Relaxed point defects in SiGeGa2Se2 (R3m)

Each is one defect in a periodic cell, named by the atoms that it adds and removes. Nearby atoms may have rearranged, and its site needn't be the most stable one. Unless it was free, the lattice is the bulk crystal's, which may come from another functional.

One Ga vacancy (Ga27Ge14Se28Si14, charge +1), relaxed in r2SCAN+rVV10:
83
Lattice="-7.6535 -6.6281 0 1.9134 -9.9422 0 -3.8267 -2.2094 22.2924" pbc="T T T"
Si -3.823 -13.236 1.19
Si -5.737 -9.923 1.182
Si -1.913 -9.928 1.19
Si -7.653 -6.613 1.187
Si -3.825 -6.613 1.181
Si 0.002 -6.61 1.186
Si -1.915 -3.293 1.185
Ge -5.746 -12.137 2.033
Ge -1.918 -12.141 2.05
Ge -3.832 -8.827 2.039
Ge -0.006 -8.827 2.036
Ge -5.743 -5.514 2.032
Ge -1.92 -5.511 2.03
Ge -0.004 -2.201 2.038
Ga -5.735 -12.135 4.468
Ga -1.907 -12.14 4.489
Ga -7.649 -8.821 4.473
Ga -3.82 -8.815 4.476
Ga 0.013 -8.816 4.468
Ga -5.719 -5.504 4.463
Ga -1.914 -5.506 4.463
Se -5.729 -14.345 5.578
Se -7.661 -11.036 5.581
Se -3.833 -11.026 5.585
Se 0.005 -11.022 5.582
Se -5.74 -7.708 5.583
Se -1.908 -7.71 5.583
Se -3.823 -4.409 5.598
Se -1.902 -12.037 8.739
Se -7.589 -15.306 8.784
Se -5.784 -12.095 8.833
Se -7.605 -8.738 8.788
Se -3.823 -8.686 8.789
Se -2.162 -5.273 9.389
Se -5.443 -5.237 9.437
Ga -3.78 -10.962 9.771
Ga -0.048 -10.951 9.771
Ga -1.89 -7.662 9.934
Ga -5.735 -14.271 10.004
Ga -7.646 -10.929 9.967
Ga -5.727 -7.66 9.982
Ga -3.879 -4.703 11.57
Ga -3.864 -11.102 12.216
Ga -9.538 -7.784 12.202
Ga -5.754 -14.432 12.433
Ga -7.658 -11.082 12.402
Ga -5.76 -7.841 12.401
Ga -1.895 -7.829 12.378
Se -1.912 -12.478 12.923
Se -5.616 -5.559 13.319
Se -2.034 -5.549 13.271
Se -7.656 -15.594 13.492
Se -5.717 -12.192 13.474
Se -3.797 -8.964 13.469
Se -7.696 -8.874 13.506
Se -5.742 -14.392 16.738
Se -7.657 -11.077 16.735
Se -3.822 -11.086 16.733
Se -9.579 -7.767 16.74
Se -5.744 -7.764 16.738
Se -1.921 -7.758 16.744
Se -3.828 -4.445 16.724
Ga -5.744 -9.976 17.848
Ga -7.664 -13.283 17.854
Ga -3.829 -13.293 17.851
Ga -9.581 -9.977 17.853
Ga -1.925 -9.969 17.855
Ga -7.667 -6.661 17.85
Ga -3.842 -6.646 17.853
Ge -9.565 -16.593 20.288
Ge -7.65 -13.284 20.288
Ge -3.826 -13.282 20.285
Ge -9.569 -9.962 20.285
Ge -5.735 -9.969 20.283
Ge -7.655 -6.654 20.284
Ge -3.825 -6.65 20.287
Si -7.659 -15.498 21.141
Si -9.57 -12.18 21.133
Si -5.745 -12.184 21.139
Si -1.922 -12.181 21.139
Si -7.657 -8.872 21.132
Si -3.832 -8.867 21.137
Si -5.748 -5.555 21.136

One Ga vacancy (Ga27Ge14Se28Si14, charge -1), loosely relaxed in r2SCAN+rVV10:
83
Lattice="-7.6535 -6.6281 0 1.9134 -9.9422 0 -3.8267 -2.2094 22.2924" pbc="T T T"
Si -3.832 -13.264 1.178
Si -5.742 -9.948 1.183
Si -1.915 -9.948 1.179
Si -7.657 -6.636 1.182
Si -3.829 -6.636 1.175
Si -0.005 -6.634 1.179
Si -1.916 -3.32 1.174
Ge -5.754 -12.153 2.023
Ge -1.927 -12.156 2.016
Ge -3.838 -8.838 2.025
Ge -0.013 -8.838 2.024
Ge -5.752 -5.527 2.019
Ge -1.929 -5.523 2.018
Ge -0.014 -2.213 2.026
Ga -1.928 -12.173 4.445
Ga -5.734 -5.531 4.447
Ga -1.927 -5.531 4.448
Ga -5.744 -12.163 4.454
Ga -0.005 -8.851 4.454
Ga -7.665 -8.848 4.457
Ga -3.831 -8.846 4.456
Se -5.745 -14.375 5.567
Se -7.673 -11.061 5.569
Se -3.836 -11.056 5.573
Se -0.026 -11.062 5.569
Se -5.754 -7.736 5.57
Se -1.924 -7.736 5.571
Se -3.839 -4.427 5.586
Se -5.735 -12.165 8.775
Se -7.627 -8.813 8.807
Se -3.798 -8.844 8.779
Se 0.025 -8.836 8.757
Se -1.906 -12.352 9.215
Se -2.054 -5.423 9.188
Se -5.555 -5.4 9.25
Ga -7.614 -11.034 9.948
Ga -1.886 -7.755 9.942
Ga -5.778 -14.346 9.972
Ga -3.857 -11.029 9.957
Ga 0.013 -11.011 9.956
Ga -5.714 -7.762 9.971
Ga -3.838 -4.404 11.188
Ga -5.777 -14.368 12.392
Ga -7.63 -11.025 12.374
Ga -3.859 -11.031 12.385
Ga -1.894 -7.766 12.375
Ga -9.55 -7.693 12.386
Ga -5.749 -7.749 12.395
Se -1.902 -12.352 13.13
Se -2.082 -5.422 13.122
Se -5.569 -5.408 13.153
Se -5.756 -12.164 13.545
Se -3.812 -8.835 13.545
Se -7.65 -15.462 13.593
Se -7.647 -8.828 13.557
Se -5.727 -14.365 16.747
Se -3.811 -11.052 16.738
Se -7.654 -11.047 16.733
Se -9.563 -7.737 16.74
Se -5.729 -7.73 16.737
Se -1.903 -7.723 16.743
Se -3.816 -4.417 16.718
Ga -5.739 -9.945 17.847
Ga -3.816 -13.26 17.856
Ga -7.65 -13.249 17.858
Ga -9.575 -9.944 17.856
Ga -1.91 -9.938 17.857
Ga -7.65 -6.632 17.857
Ga -3.825 -6.615 17.853
Ge -9.56 -16.575 20.286
Ge -7.643 -13.263 20.288
Ge -3.817 -13.261 20.286
Ge -9.564 -9.95 20.287
Ge -5.732 -9.947 20.28
Ge -7.647 -6.635 20.287
Ge -3.817 -6.633 20.284
Si -7.657 -15.467 21.13
Si -9.568 -12.153 21.132
Si -5.741 -12.151 21.129
Si -1.917 -12.151 21.132
Si -7.657 -8.841 21.125
Si -3.83 -8.837 21.128
Si -5.741 -5.524 21.125

One Ga vacancy (Ga27Ge14Se28Si14, charge -3), relaxed in r2SCAN+rVV10:
83
Lattice="-7.6535 -6.6281 0 1.9134 -9.9422 0 -3.8267 -2.2094 22.2924" pbc="T T T"
Si -3.82 -13.272 1.067
Si -5.742 -9.95 1.111
Si -1.917 -9.953 1.114
Si -7.655 -6.64 1.108
Si -3.829 -6.626 1.072
Si -0.005 -6.633 1.113
Si -1.929 -3.33 1.059
Ge -5.74 -12.163 1.933
Ge -1.926 -12.166 1.938
Ge -3.841 -8.825 1.934
Ge -5.748 -5.525 1.94
Ge -1.934 -5.52 1.941
Ge -0.03 -2.226 1.926
Ge -0.012 -8.841 1.951
Ga -5.748 -12.167 4.358
Ga -1.925 -12.165 4.36
Ga -7.671 -8.852 4.352
Ga -3.842 -8.838 4.357
Ga -0.011 -8.846 4.371
Ga -5.746 -5.535 4.361
Ga -1.921 -5.535 4.362
Se -5.754 -14.372 5.516
Se -7.671 -11.054 5.512
Se -3.844 -11.053 5.506
Se -0.018 -11.057 5.512
Se -5.763 -7.74 5.509
Se -1.934 -7.74 5.517
Se -3.84 -4.43 5.515
Se -7.641 -15.463 8.904
Se -5.726 -12.153 8.893
Se -1.901 -12.144 8.898
Se -7.644 -8.827 8.905
Se -3.819 -8.831 8.898
Se -5.733 -5.519 8.903
Se -1.897 -5.522 8.896
Ga -7.644 -11.041 10.036
Ga -3.827 -11.042 10.04
Ga -1.911 -7.729 10.041
Ga -3.822 -4.414 10.035
Ga -5.739 -14.356 10.053
Ga -0.002 -11.041 10.055
Ga -5.737 -7.726 10.052
Ga -5.731 -14.35 12.496
Ga -7.644 -11.033 12.472
Ga -3.821 -11.042 12.475
Ga -9.558 -7.732 12.498
Ga -5.731 -7.726 12.494
Ga -1.91 -7.731 12.477
Ga -3.835 -4.408 12.47
Se -7.641 -15.457 13.601
Se -5.73 -12.136 13.6
Se -1.903 -12.15 13.601
Se -7.635 -8.834 13.611
Se -3.81 -8.835 13.602
Se -5.724 -5.517 13.609
Se -1.905 -5.511 13.578
Se -5.733 -14.353 16.732
Se -9.565 -7.74 16.727
Se -5.722 -7.722 16.745
Se -7.661 -11.011 16.772
Se -3.831 -11.043 16.767
Se -1.864 -7.726 16.777
Se -3.829 -4.445 16.769
Ga -7.554 -13.259 17.813
Ga -3.906 -13.285 17.803
Ga -1.844 -9.997 17.796
Ga -9.602 -9.854 17.813
Ga -5.731 -9.849 17.812
Ga -3.869 -6.689 17.817
Ge -7.648 -6.646 19.799
Ge -9.538 -16.567 20.239
Ge -3.822 -13.288 20.246
Ge -7.643 -13.292 20.254
Ge -9.532 -9.938 20.254
Ge -5.753 -9.932 20.253
Ge -3.837 -6.617 20.256
Si -7.547 -15.539 21.015
Si -7.656 -8.711 21.022
Si -5.856 -5.593 21.007
Si -9.562 -12.155 21.065
Si -1.919 -12.158 21.059
Si -5.742 -12.147 21.064
Si -3.822 -8.838 21.063

One Ga vacancy (Ga27Ge14Se28Si14, charge -2, atomic moments summing to 0.5 μB), loosely relaxed in r2SCAN+rVV10:
83
Lattice="-7.6535 -6.6281 0 1.9134 -9.9422 0 -3.8267 -2.2094 22.2924" pbc="T T T"
Si -3.831 -13.269 1.074
Si -5.746 -9.955 1.122
Si -1.918 -9.951 1.109
Si -7.657 -6.637 1.113
Si -3.829 -6.635 1.071
Si -0.009 -6.637 1.114
Si -1.927 -3.328 1.064
Ge -5.751 -12.164 1.947
Ge -1.93 -12.165 1.929
Ge -3.842 -8.834 1.943
Ge -5.744 -5.526 1.933
Ge -1.936 -5.522 1.935
Ge -0.027 -2.221 1.937
Ge -0.015 -8.842 1.956
Ga -5.751 -12.167 4.369
Ga -1.924 -12.17 4.356
Ga -7.682 -8.854 4.363
Ga -3.84 -8.843 4.366
Ga -0.01 -8.847 4.376
Ga -5.746 -5.534 4.36
Ga -1.933 -5.527 4.362
Se -5.751 -14.372 5.514
Se -7.678 -11.059 5.507
Se -3.839 -11.059 5.501
Se -0.03 -11.061 5.512
Se -5.766 -7.741 5.498
Se -1.935 -7.733 5.508
Se -3.848 -4.428 5.514
Se -7.638 -15.46 8.9
Se -5.73 -12.141 8.895
Se -1.897 -12.142 8.893
Se -7.636 -8.828 8.885
Se -3.82 -8.83 8.894
Se -5.729 -5.519 8.89
Se -1.904 -5.513 8.893
Ga -5.732 -14.352 10.039
Ga -7.651 -11.032 10.031
Ga -3.822 -11.041 10.034
Ga 0.01 -11.043 10.037
Ga -5.74 -7.722 10.04
Ga -1.912 -7.724 10.03
Ga -3.828 -4.411 10.032
Ga -5.74 -14.352 12.479
Ga -7.642 -11.03 12.464
Ga -3.824 -11.034 12.467
Ga -9.559 -7.718 12.474
Ga -5.735 -7.722 12.478
Ga -1.902 -7.733 12.464
Ga -3.827 -4.407 12.466
Se -7.639 -15.458 13.602
Se -5.727 -12.142 13.588
Se -1.9 -12.14 13.585
Se -7.643 -8.824 13.593
Se -3.809 -8.825 13.587
Se -5.729 -5.51 13.593
Se -1.897 -5.516 13.569
Se -3.811 -11.046 16.724
Se -5.722 -14.425 16.804
Se -7.666 -11.009 16.762
Se -5.779 -7.691 16.821
Se -1.847 -7.732 16.753
Se -3.832 -4.451 16.75
Se -9.453 -7.671 16.907
Ga -7.546 -13.256 17.786
Ga -3.898 -13.276 17.776
Ga -1.854 -9.992 17.786
Ga -9.614 -9.864 17.794
Ga -5.716 -9.859 17.777
Ga -3.851 -6.704 17.785
Ge -7.659 -6.646 20.136
Ge -9.588 -16.57 20.22
Ge -3.802 -13.257 20.212
Ge -7.652 -13.249 20.221
Ge -9.579 -9.973 20.225
Ge -5.734 -9.973 20.211
Ge -3.799 -6.647 20.219
Si -7.66 -15.471 21.016
Si -7.664 -8.849 21.011
Si -5.744 -5.537 21.001
Si -9.571 -12.161 21.084
Si -5.732 -12.168 21.064
Si -1.913 -12.144 21.069
Si -3.849 -8.847 21.071

One Ge vacancy (Ga28Ge13Se28Si14, charge -2), loosely relaxed in r2SCAN+rVV10:
83
Lattice="-7.6535 -6.6281 0 1.9134 -9.9422 0 -3.8267 -2.2094 22.2924" pbc="T T T"
Si -3.849 -13.311 1.05
Si -1.931 -9.961 1.12
Si -5.737 -9.939 1.119
Si -7.674 -6.663 1.127
Si -0.014 -6.624 1.141
Si -3.827 -6.53 1.061
Si -1.947 -3.378 1.061
Ge -5.735 -12.16 1.934
Ge -1.949 -12.195 1.919
Ge -3.836 -8.771 1.883
Ge -0.049 -2.248 1.921
Ge -0.024 -8.846 1.953
Ge -5.774 -5.537 1.983
Ge -1.929 -5.524 2.031
Ga -1.931 -12.171 4.343
Ga -3.833 -8.804 4.319
Ga -5.742 -12.163 4.362
Ga -7.685 -8.878 4.352
Ga -0.02 -8.845 4.375
Ga -5.776 -5.54 4.394
Ga -1.912 -5.539 4.435
Se -5.778 -14.362 5.531
Se -7.651 -11.055 5.543
Se -0.024 -11.064 5.495
Se -3.838 -11.024 5.467
Se -5.772 -7.762 5.494
Se -1.941 -7.758 5.541
Se -3.861 -4.424 5.523
Se -5.728 -12.153 8.827
Se -1.906 -12.144 8.826
Se -7.646 -8.832 8.834
Se -3.82 -8.833 8.83
Se 0.008 -8.835 8.831
Se -5.729 -5.521 8.831
Se -1.9 -5.522 8.826
Ga -5.74 -14.361 9.966
Ga -7.648 -11.044 9.961
Ga -3.828 -11.042 9.964
Ga -0.002 -11.042 9.968
Ga -5.74 -7.728 9.969
Ga -1.915 -7.73 9.963
Ga -3.821 -4.412 9.956
Ga -5.736 -14.352 12.402
Ga -7.653 -11.036 12.396
Ga -3.821 -11.042 12.399
Ga -9.564 -7.734 12.404
Ga -5.738 -7.731 12.406
Ga -1.909 -7.729 12.397
Ga -3.834 -4.411 12.391
Se -7.641 -15.463 13.519
Se -1.903 -12.151 13.528
Se -5.731 -12.141 13.521
Se -7.642 -8.834 13.533
Se -3.814 -8.834 13.525
Se -5.729 -5.52 13.525
Se -1.909 -5.514 13.512
Se -5.739 -14.367 16.737
Se -7.639 -11.016 16.799
Se -3.848 -11.047 16.789
Se -9.52 -7.679 16.803
Se -5.739 -7.686 16.796
Se -1.89 -7.733 16.765
Se -3.794 -4.385 16.797
Ga -7.61 -13.256 17.864
Ga -3.877 -13.276 17.858
Ga -1.901 -9.97 17.869
Ga -9.55 -9.853 17.904
Ga -5.732 -9.86 17.92
Ga -3.824 -6.634 17.867
Ga -7.649 -6.528 18.397
Ge -9.552 -16.665 20.299
Ge -3.957 -13.473 20.289
Ge -7.612 -13.438 20.297
Ge -9.373 -9.738 20.338
Ge -3.813 -6.574 20.296
Ge -5.855 -9.752 20.354
Si -7.385 -15.856 21.007
Si -6.036 -5.958 21.008
Si -9.468 -12.104 21.078
Si -5.779 -12.116 21.076
Si -3.78 -8.833 21.091
Si -7.592 -8.002 21.063
Si -3.878 -2.365 21.08

One Ge vacancy (Ga28Ge13Se28Si14, charge -1, atomic moments summing to 0.6 μB), loosely relaxed in r2SCAN+rVV10:
83
Lattice="-7.6535 -6.6281 0 1.9134 -9.9422 0 -3.8267 -2.2094 22.2924" pbc="T T T"
Si -3.827 -13.313 1.011
Si -3.815 -6.531 1.039
Si -1.923 -9.959 1.123
Si -5.729 -9.939 1.136
Si -7.668 -6.659 1.127
Si -0.008 -6.626 1.143
Si -1.949 -3.376 1.051
Ge -5.719 -12.17 1.914
Ge -1.946 -12.194 1.906
Ge -3.826 -8.767 1.878
Ge -0.047 -2.247 1.908
Ge -0.016 -8.846 1.956
Ge -5.76 -5.532 1.958
Ge -1.923 -5.523 2.017
Ga -5.728 -12.17 4.344
Ga -1.932 -12.173 4.334
Ga -7.691 -8.878 4.339
Ga -3.826 -8.797 4.314
Ga -0.015 -8.848 4.376
Ga -5.761 -5.538 4.378
Ga -1.913 -5.54 4.428
Se -3.834 -11.02 5.446
Se -5.762 -14.365 5.508
Se -7.642 -11.059 5.509
Se -0.028 -11.072 5.482
Se -5.774 -7.76 5.466
Se -1.935 -7.754 5.53
Se -3.855 -4.424 5.508
Se -5.727 -12.149 8.83
Se -1.906 -12.143 8.831
Se -7.646 -8.832 8.832
Se -3.819 -8.833 8.832
Se 0.007 -8.832 8.827
Se -5.729 -5.518 8.83
Se -1.9 -5.519 8.833
Ga -5.74 -14.359 9.962
Ga -7.647 -11.041 9.965
Ga -3.828 -11.041 9.969
Ga 0 -11.039 9.963
Ga -5.741 -7.726 9.964
Ga -1.915 -7.728 9.965
Ga -3.823 -4.41 9.962
Ga -5.737 -14.354 12.397
Ga -7.654 -11.036 12.401
Ga -3.821 -11.04 12.405
Ga -9.561 -7.73 12.399
Ga -5.74 -7.727 12.401
Ga -1.91 -7.727 12.401
Ga -3.832 -4.409 12.398
Se -7.64 -15.462 13.522
Se -5.731 -12.146 13.525
Se -1.897 -12.144 13.531
Se -7.641 -8.831 13.535
Se -3.819 -8.829 13.53
Se -5.731 -5.519 13.53
Se -1.908 -5.515 13.52
Se -7.644 -11.026 16.777
Se -3.859 -11.046 16.765
Se -1.921 -7.739 16.755
Se -3.795 -4.384 16.786
Se -5.76 -14.419 16.853
Se -9.5 -7.664 16.885
Se -5.806 -7.654 16.927
Ga -3.856 -13.26 17.866
Ga -7.666 -13.24 17.879
Ga -1.938 -9.961 17.879
Ga -9.549 -9.892 17.915
Ga -5.747 -9.9 17.933
Ga -3.812 -6.614 17.893
Ga -7.709 -6.543 18.399
Ge -9.57 -16.663 20.297
Ge -3.94 -13.461 20.287
Ge -7.633 -13.414 20.302
Ge -9.376 -9.746 20.34
Ge -3.793 -6.57 20.312
Ge -5.838 -9.781 20.361
Si -7.393 -15.842 20.946
Si -7.569 -8.033 21.016
Si -6.015 -5.95 20.991
Si -9.468 -12.091 21.108
Si -5.774 -12.135 21.085
Si -3.781 -8.831 21.101
Si -3.871 -2.357 21.084

One Si vacancy (Ga28Ge14Se28Si13, charge -2), relaxed in r2SCAN+rVV10:
83
Lattice="-7.6535 -6.6281 0 1.9134 -9.9422 0 -3.8267 -2.2094 22.2924" pbc="T T T"
Si -3.868 -6.757 0.783
Si -3.836 -13.328 1.126
Si -1.93 -9.959 1.146
Si -0.012 -6.642 1.14
Si -1.948 -3.398 1.129
Si -5.713 -9.96 1.161
Si -7.673 -6.645 1.156
Ge -1.937 -12.183 1.949
Ge -5.678 -5.622 1.922
Ge -2.031 -5.636 1.884
Ge -0.033 -2.253 1.937
Ge -5.743 -12.183 1.962
Ge -0.024 -8.85 1.99
Ge -3.83 -8.802 1.99
Ga -5.759 -5.558 4.35
Ga -1.94 -5.571 4.324
Ga -5.742 -12.174 4.385
Ga -1.933 -12.188 4.376
Ga -7.676 -8.876 4.364
Ga -3.833 -8.872 4.399
Ga -0.018 -8.843 4.41
Se -5.764 -14.372 5.536
Se -7.676 -11.075 5.498
Se -3.839 -11.095 5.545
Se -0.025 -11.075 5.51
Se -5.776 -7.769 5.509
Se -1.943 -7.746 5.543
Se -3.844 -4.458 5.501
Se -5.735 -12.148 8.808
Se -1.903 -12.148 8.812
Se -7.642 -8.835 8.806
Se -3.819 -8.837 8.812
Se 0.011 -8.839 8.817
Se -5.734 -5.526 8.808
Se -1.905 -5.517 8.812
Ga -5.738 -14.357 9.943
Ga -7.652 -11.041 9.945
Ga -3.83 -11.047 9.944
Ga 0.004 -11.049 9.947
Ga -5.74 -7.731 9.946
Ga -1.914 -7.727 9.941
Ga -3.829 -4.416 9.94
Ga -5.737 -14.358 12.38
Ga -7.652 -11.043 12.382
Ga -3.824 -11.043 12.381
Ga -9.566 -7.73 12.384
Ga -5.736 -7.726 12.384
Ga -1.909 -7.725 12.378
Ga -3.823 -4.418 12.377
Se -7.645 -15.458 13.508
Se -5.729 -12.15 13.51
Se -1.906 -12.153 13.507
Se -7.641 -8.834 13.509
Se -3.812 -8.832 13.508
Se -5.727 -5.515 13.513
Se -1.903 -5.52 13.514
Se -5.728 -14.318 16.737
Se -9.563 -7.718 16.711
Se -7.623 -10.982 16.841
Se -3.813 -11.032 16.758
Se -5.689 -7.706 16.776
Se -1.896 -7.706 16.79
Se -3.761 -4.363 16.83
Ga -7.634 -13.206 17.894
Ga -3.819 -13.234 17.872
Ga -1.901 -9.95 17.871
Ga -7.66 -6.607 17.857
Ga -3.819 -6.581 17.914
Ga -5.688 -9.895 18.068
Ga -9.512 -9.843 18.061
Ge -9.604 -16.597 20.303
Ge -3.874 -13.329 20.298
Ge -7.593 -13.243 20.321
Ge -7.749 -7.049 20.256
Ge -3.755 -6.542 20.34
Ge -6.046 -9.642 20.506
Ge -9.211 -9.533 20.542
Si -7.616 -15.549 21.073
Si -9.45 -11.97 21.124
Si -5.707 -12.016 21.098
Si -3.85 -8.828 21.093
Si -5.852 -5.685 21.081
Si -3.809 -2.273 21.108

One Si vacancy (Ga28Ge14Se28Si13, charge -1, atomic moments summing to 0.6 μB), loosely relaxed in r2SCAN+rVV10:
83
Lattice="-7.6535 -6.6281 0 1.9134 -9.9422 0 -3.8267 -2.2094 22.2924" pbc="T T T"
Si -3.777 -6.759 0.768
Si -3.827 -13.313 1.13
Si -7.661 -6.656 1.138
Si -1.93 -3.388 1.134
Si -5.706 -9.956 1.156
Si -1.898 -9.983 1.154
Si 0.023 -6.641 1.16
Ge -5.654 -5.628 1.849
Ge -1.981 -5.62 1.893
Ge -0.018 -2.251 1.944
Ge -5.722 -12.17 1.98
Ge -1.922 -12.198 1.968
Ge 0 -8.856 1.993
Ge -3.802 -8.821 1.956
Ga -5.718 -5.582 4.298
Ga -1.951 -5.576 4.331
Ga -5.732 -12.171 4.392
Ga -1.926 -12.186 4.388
Ga -7.678 -8.882 4.369
Ga -0.001 -8.863 4.407
Ga -3.823 -8.844 4.383
Se -5.716 -14.396 5.482
Se -7.688 -11.093 5.483
Se -3.833 -11.06 5.521
Se -0.018 -11.082 5.521
Se -5.766 -7.765 5.489
Se -1.924 -7.748 5.53
Se -3.853 -4.467 5.493
Se -1.903 -12.152 8.808
Se -5.73 -12.15 8.809
Se -7.641 -8.833 8.809
Se -3.82 -8.835 8.817
Se 0.014 -8.837 8.818
Se -5.731 -5.525 8.806
Se -1.907 -5.517 8.817
Ga -5.732 -14.36 9.943
Ga -7.65 -11.042 9.939
Ga -3.825 -11.048 9.94
Ga 0 -11.048 9.941
Ga -5.74 -7.727 9.946
Ga -1.913 -7.728 9.941
Ga -3.832 -4.416 9.941
Ga -5.74 -14.355 12.379
Ga -7.648 -11.041 12.376
Ga -3.829 -11.04 12.377
Ga -9.566 -7.728 12.378
Ga -5.734 -7.73 12.382
Ga -1.91 -7.724 12.377
Ga -3.821 -4.415 12.378
Se -7.646 -15.46 13.504
Se -5.73 -12.148 13.51
Se -1.909 -12.147 13.502
Se -7.643 -8.834 13.504
Se -3.81 -8.834 13.508
Se -5.727 -5.516 13.505
Se -1.896 -5.517 13.509
Se -9.591 -7.717 16.715
Se -5.74 -14.348 16.751
Se -7.629 -10.978 16.849
Se -3.889 -11 16.844
Se -5.719 -7.714 16.822
Se -1.907 -7.703 16.776
Se -3.775 -4.36 16.821
Ga -7.646 -13.217 17.883
Ga -3.836 -13.241 17.869
Ga -1.921 -9.933 17.874
Ga -7.695 -6.626 17.876
Ga -3.818 -6.578 17.912
Ga -9.532 -9.848 18.018
Ga -5.782 -9.867 18.127
Ge -3.869 -13.349 20.282
Ge -7.605 -13.226 20.305
Ge -1.972 -9.962 20.296
Ge -7.801 -6.996 20.296
Ge -3.764 -6.533 20.334
Ge -9.25 -9.541 20.481
Ge -6.029 -9.679 20.61
Si -7.661 -15.516 21.088
Si -5.694 -12.062 21.115
Si -9.459 -11.969 21.124
Si -3.842 -8.807 21.125
Si -5.854 -5.688 21.096
Si -3.821 -2.267 21.097

One Si vacancy (Ga28Ge14Se28Si13, charge -3, atomic moments summing to 0.6 μB), loosely relaxed in r2SCAN+rVV10:
83
Lattice="-7.6535 -6.6281 0 1.9134 -9.9422 0 -3.8267 -2.2094 22.2924" pbc="T T T"
Si -3.839 -6.671 0.14
Si -3.844 -13.304 1.138
Si -0.003 -6.623 1.146
Si -1.92 -3.343 1.116
Si -5.708 -9.958 1.184
Si -1.956 -9.961 1.16
Si -7.669 -6.613 1.161
Ge -5.59 -5.651 1.742
Ge -2.094 -5.636 1.684
Ge -3.837 -8.626 1.78
Ge -0.021 -2.22 1.946
Ge -5.745 -12.169 1.988
Ge -1.932 -12.176 1.952
Ge -0.04 -8.841 1.965
Ga -3.848 -8.823 4.223
Ga -5.727 -5.581 4.205
Ga -2.001 -5.591 4.17
Ga -5.758 -12.178 4.388
Ga -1.938 -12.18 4.366
Ga -7.679 -8.858 4.363
Ga -0.025 -8.836 4.376
Se -7.743 -11.097 5.426
Se -3.854 -4.469 5.443
Se -5.73 -14.402 5.475
Se -0.032 -11.059 5.511
Se -3.853 -11.038 5.476
Se -5.76 -7.753 5.462
Se -1.965 -7.733 5.465
Se -5.731 -12.151 8.79
Se -1.905 -12.158 8.794
Se -7.64 -8.842 8.787
Se -3.809 -8.84 8.794
Se 0.018 -8.838 8.794
Se -5.731 -5.523 8.794
Se -1.907 -5.518 8.798
Ga -5.735 -14.358 9.928
Ga -3.827 -11.05 9.933
Ga 0.003 -11.052 9.927
Ga -7.651 -11.047 9.933
Ga -5.736 -7.736 9.923
Ga -1.905 -7.729 9.919
Ga -3.831 -4.419 9.932
Ga -5.738 -14.367 12.369
Ga -7.653 -11.056 12.377
Ga -3.825 -11.058 12.376
Ga -9.552 -7.74 12.371
Ga -5.729 -7.736 12.364
Ga -1.911 -7.737 12.358
Ga -3.824 -4.422 12.371
Se -7.643 -15.462 13.494
Se -5.733 -12.165 13.506
Se -1.897 -12.155 13.496
Se -7.625 -8.839 13.497
Se -3.804 -8.84 13.494
Se -5.729 -5.525 13.499
Se -1.912 -5.534 13.499
Se -5.727 -14.342 16.763
Se -3.845 -10.988 16.813
Se -9.52 -7.725 16.827
Se -5.735 -7.705 16.84
Se -1.893 -7.712 16.785
Se -7.63 -10.98 16.861
Se -3.742 -4.354 16.871
Ga -7.628 -13.221 17.911
Ga -3.829 -13.22 17.872
Ga -1.891 -9.941 17.908
Ga -3.819 -6.598 17.929
Ga -9.479 -9.86 18.137
Ga -5.759 -9.868 18.112
Ga -7.647 -6.598 18.069
Ge -9.53 -16.566 20.321
Ge -3.831 -13.252 20.278
Ge -7.633 -13.243 20.329
Ge -3.819 -6.612 20.343
Ge -7.653 -6.948 20.499
Ge -9.356 -9.793 20.632
Ge -5.941 -9.779 20.579
Si -7.585 -15.47 21.094
Si -1.916 -12.165 21.121
Si -9.561 -12.114 21.144
Si -5.722 -12.092 21.116
Si -3.823 -8.858 21.108
Si -5.811 -5.529 21.073
